Relaxed point defects in MgSb2S4 (Pnma)

Each is one defect in a periodic cell, named by the atoms that it adds and removes. Nearby atoms may have rearranged, and its site needn't be the most stable one. Unless it was free, the lattice is the bulk crystal's, which may come from another functional.

S in place of one Mg atom (Mg11S49Sb24, charge -3, atomic moments summing to 0.5 μB), relaxed in r2SCAN+rVV10:
84
Lattice="0 -11.4634 0 -11.4954 0 0 0 0 -14.4534" pbc="T T T"
S -3.144 -10.47 -14.419
S -3.123 -2.893 -14.413
Sb -9.801 -2.826 -13.566
Sb -9.865 -10.496 -13.536
Sb -9.801 -6.687 -13.541
S -0.48 -8.59 -13.117
S -0.485 -4.748 -13.086
S -0.519 -0.958 -13.1
Sb -5.167 -8.163 -12.955
Sb -5.256 -1.03 -12.962
Sb -5.304 -4.893 -12.816
S -6.62 -10.473 -12.166
Mg -2.134 -10.477 -12.117
Mg -2.054 -6.645 -12.086
Mg -2.106 -2.886 -12.08
S -6.624 -2.816 -11.883
S -6.79 -6.626 -11.82
S -3.553 -8.539 -11.185
S -3.541 -4.8 -11.169
S -3.581 -0.927 -11.214
S -9.303 -8.498 -10.709
S -9.447 -1.154 -10.748
S -9.347 -4.763 -10.579
S -6.771 -11.065 -10.242
S -0.939 -10.505 -9.9
S -0.949 -6.695 -9.778
S -1.058 -2.915 -9.752
Mg -7.912 -6.662 -9.571
Mg -7.874 -2.841 -9.622
Sb -10.957 -8.635 -9.026
Sb -11.047 -0.979 -9.032
Sb -11.061 -4.786 -8.885
Sb -4.825 -10.611 -8.624
S -6.377 -4.783 -8.63
S -6.133 -8.327 -8.452
S -6.193 -1.307 -8.232
Sb -3.979 -6.735 -7.867
Sb -3.913 -2.895 -7.8
S -9.03 -6.738 -7.32
S -9.003 -2.823 -7.303
S -8.778 -10.532 -7.239
S -2.53 -8.565 -7.053
S -2.536 -0.989 -7.04
S -2.329 -4.767 -6.862
Sb -7.555 -4.772 -6.481
Sb -7.387 -8.661 -6.282
Sb -7.459 -0.886 -6.118
S -5.384 -10.514 -5.949
S -5.172 -6.619 -5.695
Sb -0.564 -6.693 -5.559
S -5.158 -2.988 -5.647
Sb -0.558 -2.853 -5.557
Sb -0.506 -10.504 -5.546
Mg -3.691 -8.594 -4.868
Mg -3.685 -0.985 -4.844
Mg -3.635 -4.792 -4.685
S -10.652 -8.62 -4.598
S -10.657 -4.771 -4.617
S -10.652 -0.905 -4.575
S -2.298 -10.511 -3.896
S -2.211 -6.727 -3.776
S -2.205 -2.834 -3.774
S -7.963 -10.476 -3.293
S -7.994 -6.676 -3.338
S -7.973 -2.854 -3.297
S -4.876 -8.579 -2.589
S -4.884 -0.931 -2.574
S -4.891 -4.765 -2.459
Mg -9.429 -8.589 -2.374
Mg -9.43 -4.759 -2.402
Mg -9.417 -0.935 -2.368
Sb -6.197 -10.476 -1.636
Sb -6.286 -6.678 -1.644
Sb -6.269 -2.833 -1.596
S -10.934 -6.672 -1.353
S -10.935 -2.838 -1.369
S -10.934 -10.522 -1.349
Sb -1.567 -8.576 -0.935
Sb -1.531 -4.76 -0.91
Sb -1.654 -0.96 -0.879
S -8.347 -8.587 -0.058
S -8.295 -4.761 -0.115
S -8.32 -0.933 -0.075
S -3.008 -6.678 -0.018

S in place of one Sb atom (Mg12S49Sb23, charge +1), relaxed in r2SCAN+rVV10:
84
Lattice="0 -11.4634 0 -11.4954 0 0 0 0 -14.4534" pbc="T T T"
S -3.191 -10.515 -14.353
S -3.191 -6.707 -14.357
S -3.187 -2.877 -14.271
Sb -9.834 -10.505 -13.657
Sb -9.826 -6.66 -13.656
Sb -9.827 -2.853 -13.633
S -0.514 -8.597 -13.116
S -0.505 -4.794 -13.056
S -0.502 -0.938 -13.054
Sb -5.259 -8.614 -12.774
Sb -5.165 -4.814 -12.724
Sb -5.163 -0.953 -12.719
Mg -2.045 -10.455 -12.072
Mg -2.053 -6.746 -12.078
Mg -2.001 -2.871 -11.989
S -6.626 -10.516 -11.845
S -6.624 -6.708 -11.842
S -6.525 -2.882 -11.841
S -3.521 -8.605 -11.095
S -3.42 -4.823 -11.031
S -3.415 -0.925 -11.027
S -9.371 -8.602 -10.635
S -9.221 -4.801 -10.589
S -9.23 -0.947 -10.589
S -0.716 -10.248 -9.791
S -0.707 -6.969 -9.807
S -0.753 -2.896 -9.715
Mg -7.794 -10.543 -9.584
Mg -7.778 -6.653 -9.579
Mg -7.791 -2.87 -9.639
S -10.989 -8.612 -9.38
Sb -10.82 -4.786 -8.807
Sb -10.828 -1.015 -8.807
S -6.345 -8.599 -8.61
S -6.281 -4.762 -8.589
S -6.282 -0.973 -8.594
Sb -4.134 -10.491 -8.069
Sb -4.132 -6.67 -8.055
Sb -4.08 -2.848 -8.059
S -9.074 -2.877 -7.437
S -8.956 -10.52 -7.319
S -8.96 -6.701 -7.318
S -2.587 -4.799 -7.154
S -2.59 -0.904 -7.171
S -2.662 -8.59 -7.094
Sb -7.473 -8.619 -6.378
Sb -7.437 -4.852 -6.38
Sb -7.429 -0.917 -6.382
S -5.334 -10.542 -5.859
S -5.333 -6.645 -5.847
S -5.224 -2.858 -5.846
Sb -0.532 -10.483 -5.57
Sb -0.536 -6.673 -5.582
Sb -0.521 -2.84 -5.546
Mg -3.702 -8.591 -4.797
Mg -3.686 -4.745 -4.83
Mg -3.684 -0.975 -4.834
S -10.64 -4.763 -4.669
S -10.636 -0.932 -4.657
S -10.652 -8.579 -4.65
S -2.272 -10.509 -3.888
S -2.267 -6.67 -3.892
S -2.24 -2.855 -3.862
S -7.998 -10.505 -3.367
S -8 -6.666 -3.369
S -7.996 -2.854 -3.352
S -4.891 -8.581 -2.571
S -4.873 -4.752 -2.569
S -4.871 -0.944 -2.57
Mg -9.439 -8.592 -2.411
Mg -9.44 -4.76 -2.404
Mg -9.436 -0.958 -2.4
Sb -6.267 -10.5 -1.673
Sb -6.269 -6.657 -1.674
Sb -6.263 -2.844 -1.664
S -11.004 -10.519 -1.399
S -11.003 -6.671 -1.397
S -11.001 -2.866 -1.371
Sb -1.691 -8.614 -0.864
Sb -1.686 -4.788 -0.807
Sb -1.689 -0.973 -0.804
S -8.317 -8.584 -0.123
S -8.308 -4.758 -0.103
S -8.312 -0.948 -0.1

Mg in place of one S atom (Mg13S47Sb24, charge +2), loosely relaxed in r2SCAN+rVV10:
84
Lattice="0 -11.4634 0 -11.4954 0 0 0 0 -14.4534" pbc="T T T"
S -3.202 -10.504 -14.326
S -3.2 -6.712 -14.318
S -3.221 -2.88 -14.303
Sb -9.856 -10.491 -13.612
Sb -9.851 -6.675 -13.604
Sb -9.823 -2.849 -13.607
Sb -5.136 -8.618 -13.093
S -0.505 -8.599 -13.071
S -0.514 -4.765 -13.075
S -0.516 -0.968 -13.076
Sb -5.18 -4.814 -12.679
Sb -5.185 -0.962 -12.686
Mg -1.995 -10.569 -12.078
Mg -1.991 -6.636 -12.073
Mg -2.029 -2.868 -12.045
S -6.575 -2.884 -11.828
S -6.443 -10.374 -11.671
S -6.439 -6.856 -11.666
S -3.458 -8.609 -11.28
S -3.446 -4.781 -11.03
S -3.449 -0.967 -11.04
S -9.4 -4.654 -10.653
S -9.407 -1.091 -10.655
S -9.209 -8.608 -10.521
Mg -5.542 -8.626 -9.946
S -0.877 -10.497 -9.789
S -0.88 -6.73 -9.782
Mg -8.099 -10.75 -9.734
Mg -8.088 -6.465 -9.745
S -0.988 -2.883 -9.735
Mg -7.848 -2.863 -9.616
Sb -11.062 -4.782 -8.875
Sb -11.068 -0.995 -8.875
Sb -10.985 -8.618 -8.836
S -6.279 -4.806 -8.617
S -6.299 -0.92 -8.624
Sb -4.2 -2.857 -8.127
Sb -4.022 -6.676 -7.957
Sb -3.983 -10.481 -7.942
S -8.933 -10.519 -7.403
S -8.917 -6.687 -7.419
S -8.939 -2.88 -7.321
S -2.613 -4.755 -7.168
S -2.595 -0.947 -7.159
S -2.492 -8.575 -7.051
Sb -7.152 -8.611 -6.869
Sb -7.469 -4.809 -6.397
Sb -7.477 -0.948 -6.403
S -5.265 -2.857 -5.873
S -5.246 -10.454 -5.844
S -5.258 -6.741 -5.844
Sb -0.486 -10.483 -5.533
Sb -0.501 -6.669 -5.513
Sb -0.45 -2.858 -5.528
Mg -3.67 -8.598 -4.761
Mg -3.678 -4.727 -4.82
Mg -3.673 -0.987 -4.815
S -10.57 -0.94 -4.655
S -10.615 -8.574 -4.649
S -10.584 -4.766 -4.623
S -2.237 -10.532 -3.866
S -2.26 -6.648 -3.857
S -2.208 -2.856 -3.867
S -7.986 -10.501 -3.357
S -7.985 -6.678 -3.357
S -7.988 -2.854 -3.322
S -4.868 -4.748 -2.572
S -4.86 -0.951 -2.564
S -4.867 -8.587 -2.526
Mg -9.391 -8.593 -2.403
Mg -9.39 -4.777 -2.372
Mg -9.397 -0.939 -2.382
Sb -6.267 -10.513 -1.679
Sb -6.263 -6.652 -1.682
Sb -6.245 -2.848 -1.647
S -11.011 -10.506 -1.369
S -11.006 -6.681 -1.361
S -11.021 -2.864 -1.368
Sb -1.647 -8.616 -0.836
Sb -1.661 -4.773 -0.831
Sb -1.671 -0.997 -0.83
S -8.321 -8.583 -0.063
S -8.317 -4.772 -0.052
S -8.318 -0.932 -0.053

Mg in place of one S atom (Mg13S47Sb24, charge +4), relaxed in r2SCAN+rVV10:
84
Lattice="0 -11.4634 0 -11.4954 0 0 0 0 -14.4534" pbc="T T T"
S -3.179 -10.476 -14.317
S -3.163 -6.748 -14.324
S -3.285 -2.859 -14.14
Sb -10.046 -10.692 -13.707
Sb -10.023 -6.496 -13.692
Sb -9.868 -2.859 -13.583
S -0.545 -4.806 -13.059
S -0.534 -0.911 -13.063
Sb -5.189 -4.743 -12.851
Sb -5.127 -1.07 -12.862
S -0.456 -8.602 -12.755
Sb -5.036 -8.625 -12.639
Mg -8.151 -8.616 -12.286
Mg -2.076 -6.684 -11.954
Mg -2.074 -10.532 -11.945
S -6.586 -2.886 -11.946
Mg -2.135 -2.899 -11.89
S -6.613 -10.422 -11.751
S -6.612 -6.801 -11.739
S -3.57 -4.847 -11.071
S -3.539 -0.94 -11.056
S -3.423 -8.613 -10.913
Sb -10.873 -8.615 -10.559
S -9.166 -4.881 -10.581
S -9.173 -0.865 -10.578
S -0.739 -2.891 -9.786
S -0.767 -10.427 -9.697
S -0.759 -6.791 -9.711
Mg -7.752 -2.869 -9.623
Mg -7.563 -10.729 -9.417
Mg -7.558 -6.462 -9.408
Sb -10.857 -4.804 -8.847
Sb -10.869 -0.974 -8.849
S -6.401 -8.597 -8.617
S -6.195 -4.669 -8.48
S -6.195 -1.061 -8.491
Sb -4.077 -10.486 -7.964
Sb -4.069 -6.661 -7.95
Sb -4.023 -2.844 -7.952
S -8.983 -2.876 -7.362
S -8.963 -10.533 -7.335
S -8.966 -6.681 -7.332
S -2.568 -8.586 -7.069
S -2.525 -4.811 -7.05
S -2.53 -0.886 -7.075
Sb -7.496 -8.616 -6.379
Sb -7.49 -4.79 -6.324
Sb -7.479 -0.971 -6.329
S -5.309 -10.501 -5.8
S -5.305 -6.679 -5.789
S -5.212 -2.853 -5.762
Sb -0.517 -10.474 -5.521
Sb -0.525 -6.669 -5.524
Sb -0.532 -2.836 -5.504
Mg -3.774 -8.59 -4.878
Mg -3.737 -4.734 -4.766
Mg -3.737 -0.976 -4.775
S -10.626 -8.577 -4.641
S -10.634 -4.766 -4.647
S -10.628 -0.92 -4.639
S -2.305 -10.485 -3.823
S -2.298 -6.689 -3.811
S -2.24 -2.846 -3.799
S -7.96 -10.49 -3.283
S -7.978 -6.687 -3.28
S -8.028 -2.854 -3.337
S -4.86 -8.585 -2.529
S -4.886 -4.748 -2.481
S -4.881 -0.954 -2.479
Mg -9.473 -8.609 -2.44
Mg -9.473 -4.761 -2.404
Mg -9.472 -0.951 -2.393
Sb -6.3 -2.85 -1.661
Sb -6.301 -10.558 -1.548
Sb -2.437 -8.625 -1.491
Sb -6.312 -6.607 -1.549
S -11.133 -10.529 -1.422
S -11.134 -6.638 -1.411
S -11.057 -2.856 -1.324
Sb -1.665 -4.864 -0.868
Sb -1.689 -0.939 -0.861
S -8.395 -8.554 -0.188
S -8.381 -4.753 -0.069
S -8.378 -0.963 -0.065

Mg in place of one S atom (Mg13S47Sb24, charge -2), loosely relaxed in r2SCAN+rVV10:
84
Lattice="0 -11.4634 0 -11.4954 0 0 0 0 -14.4534" pbc="T T T"
S -8.454 -8.666 -14.381
S -3.218 -6.663 -14.443
S -3.22 -2.903 -14.445
S -8.454 -0.861 -14.362
Sb -10.493 -10.512 -13.622
Sb -9.899 -6.683 -13.575
Sb -9.912 -2.878 -13.566
S -0.746 -8.626 -13.198
S -0.739 -0.918 -13.19
S -0.622 -4.766 -13.116
Sb -5.512 -4.805 -12.859
Sb -5.643 -8.625 -12.724
Sb -5.635 -0.953 -12.705
Mg -7.868 -10.51 -12.273
Mg -2.466 -10.517 -12.167
Mg -2.303 -6.654 -12.038
Mg -2.307 -2.953 -12.042
S -6.849 -6.626 -11.884
S -6.826 -2.958 -11.881
S -3.723 -8.598 -11.169
S -3.767 -4.806 -11.199
S -3.698 -0.995 -11.174
S -8.965 -0.777 -10.566
S -8.977 -8.772 -10.537
S -9.352 -4.763 -10.534
S -0.93 -10.516 -10.183
S -1.035 -6.707 -9.929
S -1.098 -2.921 -9.894
Mg -7.833 -6.604 -9.567
Mg -7.811 -2.935 -9.572
Mg -7.671 -10.509 -9.186
Sb -11.308 -4.809 -9.047
Sb -10.843 -0.518 -8.96
Sb -10.855 -9.067 -8.937
S -6.201 -4.789 -8.652
S -6.097 -8.605 -8.505
S -6.102 -0.937 -8.524
Sb -3.715 -2.854 -8.18
Sb -4.027 -10.499 -8.109
Sb -3.805 -6.69 -8.14
S -8.765 -2.806 -7.252
S -2.399 -8.603 -7.182
S -8.772 -6.761 -7.234
S -2.377 -0.929 -7.186
S -2.387 -4.777 -7.101
S -8.653 -10.51 -6.949
Sb -7.274 -4.781 -6.438
Sb -7.176 -8.548 -6.222
Sb -7.149 -1.031 -6.241
S -5.007 -6.65 -5.894
S -4.995 -2.89 -5.927
S -5.029 -10.51 -5.816
Sb -0.331 -6.673 -5.604
Sb -0.334 -2.832 -5.594
Sb -0.322 -10.491 -5.535
Mg -3.52 -8.564 -4.901
Mg -3.53 -0.987 -4.907
Mg -3.57 -4.764 -4.842
S -10.48 -4.755 -4.661
S -10.499 -8.575 -4.592
S -10.49 -0.945 -4.591
S -2.123 -10.506 -3.923
S -2.085 -6.671 -3.927
S -2.091 -2.86 -3.92
S -7.932 -10.496 -3.225
S -7.944 -6.692 -3.246
S -7.942 -2.833 -3.224
S -4.826 -8.579 -2.668
S -4.83 -0.946 -2.658
S -4.832 -4.761 -2.623
Mg -9.384 -8.597 -2.281
Mg -9.42 -4.768 -2.338
Mg -9.379 -0.935 -2.271
Sb -6.12 -10.487 -1.609
Sb -6.136 -6.686 -1.627
Sb -6.132 -2.827 -1.603
S -11.103 -10.507 -1.504
S -10.967 -6.712 -1.372
S -10.964 -2.83 -1.369
Sb -1.868 -8.566 -1.004
Sb -1.863 -1.005 -1.005
Sb -1.686 -4.786 -0.901
S -3.313 -10.522 -0.078
S -8.413 -4.773 -0.02

Mg in place of one S atom (Mg13S47Sb24, charge -4), relaxed in r2SCAN+rVV10:
84
Lattice="0 -11.4634 0 -11.4954 0 0 0 0 -14.4534" pbc="T T T"
Sb -9.691 -2.854 -13.565
Sb -9.84 -10.497 -13.528
Sb -9.834 -6.67 -13.532
Sb -5.614 -8.604 -13.094
S -0.475 -8.601 -13.097
S -0.413 -4.818 -13.141
S -0.412 -0.915 -13.138
Sb -5.151 -4.319 -12.914
Sb -5.167 -1.432 -12.914
Mg -2.118 -10.596 -12.136
Mg -2.117 -6.612 -12.14
Mg -1.986 -2.869 -12.113
S -6.866 -2.882 -11.78
S -6.558 -10.398 -11.724
S -6.548 -6.812 -11.719
S -3.545 -8.608 -11.475
S -3.474 -4.695 -11.215
S -3.484 -1.053 -11.217
S -9.475 -8.608 -10.56
S -9.429 -4.739 -10.623
S -9.424 -1.012 -10.622
Mg -5.602 -8.614 -10.235
S -1.037 -10.534 -9.801
S -1.038 -6.696 -9.817
S -0.964 -2.878 -9.819
Mg -8.097 -10.59 -9.683
Mg -8.102 -6.624 -9.678
Mg -7.936 -2.874 -9.546
Sb -11.21 -8.61 -8.875
Sb -11.104 -4.807 -8.852
Sb -11.086 -0.953 -8.84
S -6.46 -4.825 -8.615
S -6.443 -0.928 -8.632
Sb -4.361 -10.424 -7.853
Sb -4.39 -6.754 -7.856
Sb -6.648 -8.595 -7.77
Sb -3.786 -2.863 -7.809
S -9.211 -10.607 -7.438
S -9.217 -6.622 -7.419
S -9.129 -2.885 -7.343
S -2.701 -8.586 -7.063
S -2.275 -4.645 -6.873
S -2.295 -1.059 -6.888
Sb -7.695 -4.903 -6.475
Sb -7.67 -0.855 -6.491
S -5.163 -2.865 -5.775
S -5.212 -10.699 -5.571
S -5.201 -6.491 -5.564
Sb -0.618 -2.845 -5.594
Sb -0.46 -10.47 -5.419
Sb -0.456 -6.699 -5.427
Mg -3.78 -8.588 -4.789
Mg -3.656 -0.998 -4.75
Mg -3.647 -4.728 -4.747
S -10.623 -4.827 -4.55
S -10.553 -8.585 -4.529
S -10.62 -0.863 -4.528
S -2.232 -10.463 -3.761
S -2.216 -6.718 -3.757
S -2.192 -2.856 -3.736
S -7.86 -10.499 -3.263
S -7.867 -6.674 -3.27
S -7.929 -2.853 -3.33
S -4.794 -8.584 -2.461
S -4.809 -4.729 -2.455
S -4.808 -0.976 -2.45
Mg -9.276 -8.591 -2.361
Mg -9.335 -4.798 -2.377
Mg -9.327 -0.917 -2.369
Sb -6.163 -10.512 -1.569
Sb -6.168 -6.647 -1.577
Sb -6.248 -2.85 -1.617
S -10.833 -10.453 -1.351
S -10.832 -6.737 -1.352
S -10.819 -2.863 -1.367
Sb -1.459 -4.808 -0.987
Sb -1.455 -0.95 -0.988
Sb -1.607 -8.613 -0.902
S -2.848 -2.875 -0.089
S -3.049 -10.57 -0.022
S -8.246 -8.589 -0.016
S -3.052 -6.648 -0.021
S -8.262 -4.789 -0.047
S -8.261 -0.921 -0.037

Mg in place of one S atom (Mg13S47Sb24, charge +3, atomic moments summing to 0.5 μB), relaxed in r2SCAN+rVV10:
84
Lattice="0 -11.4634 0 -11.4954 0 0 0 0 -14.4534" pbc="T T T"
S -3.153 -10.466 -14.317
S -3.141 -6.749 -14.317
S -3.247 -2.874 -14.21
Sb -10.034 -10.663 -13.684
Sb -10.014 -6.528 -13.67
Sb -9.838 -2.859 -13.601
S -0.53 -4.793 -13.064
S -0.53 -0.924 -13.071
Sb -5.217 -4.739 -12.855
Sb -5.186 -1.037 -12.843
Sb -5.053 -8.616 -12.662
S -0.364 -8.596 -12.6
Mg -8.22 -8.627 -12.192
Mg -2.055 -10.53 -11.954
Mg -2.055 -6.676 -11.961
S -6.621 -2.877 -11.937
Mg -2.137 -2.889 -11.945
S -6.598 -10.444 -11.762
S -6.615 -6.786 -11.761
S -3.573 -4.829 -11.108
S -3.546 -0.942 -11.09
S -3.431 -8.608 -10.941
S -9.207 -4.873 -10.565
S -9.204 -0.884 -10.563
Sb -10.819 -8.606 -10.326
S -0.797 -2.884 -9.806
S -0.838 -10.543 -9.711
S -0.863 -6.656 -9.71
Mg -7.783 -2.875 -9.616
Mg -7.594 -10.723 -9.438
Mg -7.587 -6.474 -9.433
Sb -10.945 -4.795 -8.855
Sb -10.941 -0.982 -8.857
S -6.383 -8.6 -8.631
S -6.202 -4.684 -8.497
S -6.201 -1.051 -8.506
Sb -4.053 -10.493 -7.984
Sb -4.045 -6.667 -7.974
Sb -4.031 -2.845 -7.957
S -8.967 -10.522 -7.345
S -8.966 -6.696 -7.34
S -8.951 -2.877 -7.323
S -2.544 -8.591 -7.093
S -2.534 -0.908 -7.061
S -2.533 -4.796 -7.043
Sb -7.493 -8.615 -6.396
Sb -7.486 -4.79 -6.335
Sb -7.475 -0.975 -6.34
S -5.279 -10.497 -5.818
S -5.277 -6.688 -5.811
S -5.225 -2.857 -5.769
Sb -0.504 -10.475 -5.528
Sb -0.507 -6.674 -5.537
Sb -0.526 -2.842 -5.506
Mg -3.761 -8.592 -4.899
Mg -3.74 -4.746 -4.774
Mg -3.741 -0.973 -4.781
S -10.616 -8.579 -4.635
S -10.626 -4.773 -4.643
S -10.624 -0.922 -4.637
S -2.293 -10.485 -3.837
S -2.285 -6.698 -3.833
S -2.244 -2.852 -3.809
S -7.956 -10.477 -3.279
S -7.975 -6.7 -3.276
S -8.024 -2.857 -3.333
S -4.838 -8.583 -2.536
S -4.891 -4.756 -2.494
S -4.879 -0.951 -2.484
Mg -9.477 -8.605 -2.403
Mg -9.47 -4.773 -2.393
Mg -9.466 -0.939 -2.388
Sb -6.299 -2.85 -1.653
Sb -6.305 -6.612 -1.552
Sb -6.294 -10.555 -1.55
Sb -2.405 -8.616 -1.49
S -11.117 -10.501 -1.413
S -11.12 -6.666 -1.398
S -11.035 -2.859 -1.339
Sb -1.662 -4.833 -0.859
Sb -1.683 -0.944 -0.855
S -8.376 -8.572 -0.144
S -8.361 -4.759 -0.08
S -8.355 -0.955 -0.084

Mg in place of one S atom (Mg13S47Sb24, charge +1, atomic moments summing to 0.5 μB), loosely relaxed in r2SCAN+rVV10:
84
Lattice="0 -11.4634 0 -11.4954 0 0 0 0 -14.4534" pbc="T T T"
S -3.195 -10.507 -14.343
S -3.188 -6.713 -14.343
S -3.202 -2.879 -14.342
Sb -9.863 -10.494 -13.601
Sb -9.852 -6.674 -13.593
Sb -9.825 -2.85 -13.598
Sb -5.153 -8.624 -13.092
S -0.503 -8.603 -13.086
S -0.517 -4.766 -13.088
S -0.516 -0.97 -13.09
Sb -5.206 -4.83 -12.682
Sb -5.203 -0.958 -12.695
Mg -1.999 -10.576 -12.097
Mg -1.997 -6.633 -12.094
Mg -2.046 -2.874 -12.072
S -6.595 -2.888 -11.845
S -6.445 -10.372 -11.675
S -6.451 -6.865 -11.663
S -3.452 -8.61 -11.316
S -3.453 -4.785 -11.06
S -3.453 -0.973 -11.069
S -9.405 -1.085 -10.652
S -9.394 -4.672 -10.644
S -9.225 -8.604 -10.53
Mg -5.517 -8.606 -9.905
S -0.88 -10.507 -9.805
S -0.883 -6.722 -9.8
S -0.991 -2.885 -9.769
Mg -8.104 -10.734 -9.698
Mg -8.089 -6.483 -9.676
Mg -7.817 -2.868 -9.6
Sb -11.068 -4.779 -8.88
Sb -11.074 -1.001 -8.879
Sb -10.999 -8.62 -8.846
S -6.319 -0.887 -8.662
S -6.308 -4.85 -8.642
Sb -3.966 -10.373 -8.001
Sb -4.001 -6.767 -7.984
Sb -4.007 -2.842 -8.033
S -9.006 -10.527 -7.382
S -9.009 -6.674 -7.362
S -8.928 -2.874 -7.312
S -2.451 -8.569 -7.067
S -2.535 -4.718 -7.09
S -2.504 -1.005 -7.079
Sb -7.283 -8.596 -6.905
Sb -7.45 -4.804 -6.421
Sb -7.439 -0.935 -6.437
S -5.219 -10.451 -5.887
S -5.237 -6.742 -5.866
S -5.268 -2.854 -5.874
Sb -0.48 -10.489 -5.499
Sb -0.48 -6.659 -5.485
Sb -0.535 -2.844 -5.543
Mg -3.69 -8.594 -4.781
Mg -3.689 -4.751 -4.816
Mg -3.69 -0.962 -4.822
S -10.613 -8.58 -4.61
S -10.613 -4.767 -4.601
S -10.606 -0.93 -4.627
S -2.256 -10.516 -3.85
S -2.264 -6.663 -3.84
S -2.246 -2.855 -3.832
S -7.968 -10.499 -3.349
S -7.972 -6.679 -3.346
S -7.989 -2.853 -3.318
S -4.872 -4.751 -2.563
S -4.866 -0.948 -2.56
S -4.856 -8.586 -2.522
Mg -9.376 -8.595 -2.393
Mg -9.387 -4.786 -2.382
Mg -9.394 -0.929 -2.389
Sb -6.255 -10.507 -1.67
Sb -6.256 -6.656 -1.67
Sb -6.25 -2.847 -1.644
S -10.992 -10.504 -1.367
S -10.992 -6.688 -1.357
S -11.016 -2.868 -1.364
Sb -1.65 -8.615 -0.859
Sb -1.647 -4.773 -0.859
Sb -1.662 -0.998 -0.855
S -8.32 -4.772 -0.052
S -8.321 -0.938 -0.055
S -8.324 -8.584 -0.045

Mg in place of one S atom (Mg13S47Sb24, charge -1, atomic moments summing to 0.5 μB), loosely relaxed in r2SCAN+rVV10:
84
Lattice="0 -11.4634 0 -11.4954 0 0 0 0 -14.4534" pbc="T T T"
S -8.424 -8.671 -14.376
S -3.216 -6.661 -14.431
S -3.206 -2.909 -14.43
S -8.454 -0.86 -14.351
Sb -10.55 -10.513 -13.623
Sb -9.882 -6.683 -13.561
Sb -9.905 -2.877 -13.543
S -0.76 -8.628 -13.203
S -0.75 -0.919 -13.195
S -0.604 -4.775 -13.11
Sb -5.473 -4.803 -12.864
Sb -5.565 -8.647 -12.719
Sb -5.569 -0.938 -12.74
Mg -7.987 -10.502 -12.331
Mg -2.44 -10.513 -12.185
Mg -2.269 -6.629 -12.036
Mg -2.282 -2.968 -12.034
S -6.818 -6.651 -11.897
S -6.8 -2.93 -11.899
S -3.705 -8.603 -11.159
S -3.755 -4.805 -11.19
S -3.704 -0.975 -11.183
S -8.955 -8.768 -10.556
S -9.327 -4.763 -10.557
S -8.938 -0.776 -10.586
S -0.912 -10.523 -10.206
S -1.021 -6.712 -9.928
S -1.078 -2.911 -9.9
Mg -7.816 -6.6 -9.57
Mg -7.794 -2.939 -9.577
Mg -7.66 -10.506 -9.194
Sb -11.291 -4.806 -9.067
Sb -10.843 -9.071 -8.958
Sb -10.824 -0.518 -8.98
S -6.197 -4.786 -8.652
S -6.092 -8.606 -8.501
S -6.092 -0.934 -8.52
Sb -4.032 -10.497 -8.067
Sb -3.803 -6.685 -8.111
Sb -3.724 -2.855 -8.146
S -8.775 -2.801 -7.268
S -2.39 -8.598 -7.168
S -8.782 -6.764 -7.249
S -2.371 -0.931 -7.172
S -2.376 -4.775 -7.092
S -8.66 -10.511 -6.961
Sb -7.292 -4.781 -6.446
Sb -7.19 -8.547 -6.228
Sb -7.167 -1.031 -6.249
S -5.013 -6.648 -5.883
S -5 -2.893 -5.917
S -5.037 -10.507 -5.792
Sb -0.341 -6.674 -5.589
Sb -0.347 -2.835 -5.578
Sb -0.33 -10.489 -5.525
Mg -3.525 -8.562 -4.891
Mg -3.534 -0.987 -4.898
Mg -3.574 -4.766 -4.835
S -10.487 -4.758 -4.654
S -10.503 -8.575 -4.587
S -10.501 -0.946 -4.585
S -2.13 -10.505 -3.909
S -2.096 -6.672 -3.906
S -2.103 -2.862 -3.898
S -7.957 -10.498 -3.254
S -7.962 -6.688 -3.249
S -7.964 -2.842 -3.233
S -4.848 -8.572 -2.655
S -4.846 -0.952 -2.653
S -4.854 -4.763 -2.609
Mg -9.39 -8.6 -2.279
Mg -9.442 -4.774 -2.332
Mg -9.39 -0.936 -2.272
Sb -6.157 -10.488 -1.646
Sb -6.175 -6.678 -1.631
Sb -6.165 -2.837 -1.626
S -11.122 -10.507 -1.508
S -10.97 -6.725 -1.354
S -10.974 -2.827 -1.349
Sb -1.873 -8.565 -1.021
Sb -1.861 -1.011 -1.023
Sb -1.666 -4.787 -0.896
S -3.317 -10.522 -0.086
S -8.416 -4.769 -0.01
